Relaxed point defects in Mn3Co8Si5 (Pm-3m)

Each is one defect in a periodic cell, named by the atoms that it adds and removes. Nearby atoms may have rearranged, and its site needn't be the most stable one. Unless it was free, the lattice is the bulk crystal's, which may come from another functional.

Be in place of one Si atom (BeCo32Mn12Si19, net moment 66 μB), relaxed in r2SCAN:
64
Lattice="5.5709 -5.5709 -5.5709 5.5709 5.5709 -5.5709 5.5709 5.5709 5.5709" pbc="T T T"
Mn 8.361 0.002 -8.355
Co 6.935 -1.362 -6.93
Co 6.935 1.366 -6.93
Co 9.785 1.363 -6.933
Si 5.575 -2.839 -5.569
Si 5.575 0.002 -5.569
Si 8.36 0.002 -5.569
Si 5.575 2.843 -5.569
Mn 8.36 2.788 -5.569
Si 11.146 2.788 -5.569
Co 4.199 -4.193 -4.194
Co 4.214 -1.362 -4.209
Co 6.935 -1.362 -4.209
Co 4.214 1.366 -4.209
Co 6.935 1.366 -4.209
Co 9.785 1.363 -4.205
Co 4.199 4.197 -4.194
Co 6.95 4.197 -4.194
Co 9.782 4.213 -4.209
Co 12.51 4.213 -4.209
Si 2.789 -2.783 -2.784
Mn 5.575 -2.784 -2.785
Mn 2.789 0.002 -2.783
Si 5.575 0.002 -2.784
Mn 8.361 0.002 -2.783
Si 2.789 2.788 -2.784
Mn 5.575 2.788 -2.785
Si 8.36 2.788 -2.784
Mn 11.146 2.787 -2.783
Si 5.575 5.573 -2.84
Mn 8.36 5.573 -2.785
Si 11.146 5.573 -2.784
Co 1.379 -1.373 -1.374
Co 4.211 -1.358 -1.359
Co 6.939 -1.358 -1.359
Co 1.379 1.378 -1.374
Co 4.211 1.363 -1.359
Co 6.939 1.363 -1.359
Co 9.77 1.378 -1.374
Co 4.214 4.213 -1.363
Co 6.935 4.213 -1.363
Co 9.785 4.209 -1.359
Co 6.935 6.934 -1.363
Co 9.785 6.937 -1.359
Be 0.004 0.002 0.002
Si 2.734 0.002 0.001
Si 5.575 0.002 0.001
Si 8.416 0.002 0.001
Mn 2.789 2.787 0.001
Si 5.575 2.788 0.001
Mn 8.361 2.787 0.001
Si 5.575 5.573 0.001
Si 8.36 5.573 0.001
Mn 8.361 8.359 0.001
Co 1.38 1.378 1.377
Co 4.211 1.363 1.362
Co 6.939 1.363 1.362
Co 4.214 4.212 1.365
Co 6.935 4.213 1.365
Co 6.935 6.934 1.365
Si 2.789 2.788 2.787
Mn 5.575 2.788 2.787
Si 5.575 5.573 2.842
Co 4.199 4.197 4.197
